Crystal record: AlInSe5 (Cc)

This crystal was derived from In2Se5 (Cc; itself a constructed crystal) by replacing 50% of the In by Al in an ordered pattern.

The geometry is from HSE06+D3 (VASP, 450 eV cutoff) under symmetry constraints. Values from r2SCAN+D3(BJ) (VASP) and the machine-learned potential PET-MAD-S 1.6+D3(BJ) follow a separate relaxation.

Computing times, on virtual CPUs of a shared Intel Xeon server
Method | k-points | One run
HSE06+D3 (VASP) | 3×3×1 | 7.4 min on 4 CPUs
r2SCAN+D3(BJ) (VASP) | 6×6×2 | 5.5 min on 2 CPUs
mTASK (VASP) | 6×6×2 | 28 min on 2 CPUs
Hartree-Fock (VASP) | 3×3×1 | 4.9 min on 4 CPUs
PET-MAD-S 1.6+D3(BJ) | n/a | under 1 s on 1 CPU
One run is the wall time to compute the 14-atom cell from scratch, at fixed geometry with those k-points, plus any analysis of its bands, orbitals and charges, which differs between methods. Semilocal runs correct the energies, forces and stresses of HSE06+D3 (VASP) for a coarse k-mesh, and a single run's time leaves them out.

HSE06+D3 (VASP): In tests on layered crystals, this functional mostly had a layer's own lattice within 1%, but put the layers 2 to 3% too far apart. The HSE06+D3 k-mesh is coarse, which can put its gap about 0.1 eV off.

The crystal is monoclinic (Cc). Its primitive cell in extended XYZ format, in Å:
14
Lattice="3.9612 0 -0.0173 1.9806 7.7015 -0.0087 -0.5419 0 12.5277" pbc="T T T"
Se 3.764 0.44 3.62
Se 1.512 7.261 9.892
Se 3.366 4.612 5.083
Se 1.115 3.089 11.355
Se 1.947 5.199 6.915
Se 4.198 2.503 0.643
Se 1.884 3.952 3.339
Se 3.593 3.749 9.594
Se 1.775 1.58 6.68
Se 4.027 6.121 0.408
In 0.057 0.073 0.019
In 1.767 7.629 6.274
Al 3.494 5.918 10.491
Al 1.784 1.783 4.235

Band gap (eV): HSE06+D3 gives 2.29, r2SCAN+D3(BJ) gives 1.66
Formation energy (eV/atom): r2SCAN+D3(BJ) gives −0.564, PET-MAD-S 1.6+D3(BJ) gives −0.566
Volume per atom (Å³): HSE06+D3 gives 27.29, r2SCAN+D3(BJ) gives 26.52, PET-MAD-S 1.6+D3(BJ) gives 26.41
Bulk modulus (GPa): PET-MAD-S 1.6+D3(BJ) gives 19

In HSE06+D3 the gap is indirect. Hartree-Fock typically makes a semiconductor's gap 5.9 eV too wide. Hartree-Fock in the program VASP disagrees on the band gap, giving 8.21 eV.

At 0 K, PET-MAD-S 1.6+D3(BJ) finds no imaginary vibration in a supercell of 28 atoms. Its HSE06+D3 energy of mixing from In2Se5 and Al2Se5 in the Cc structure is +9 meV/atom.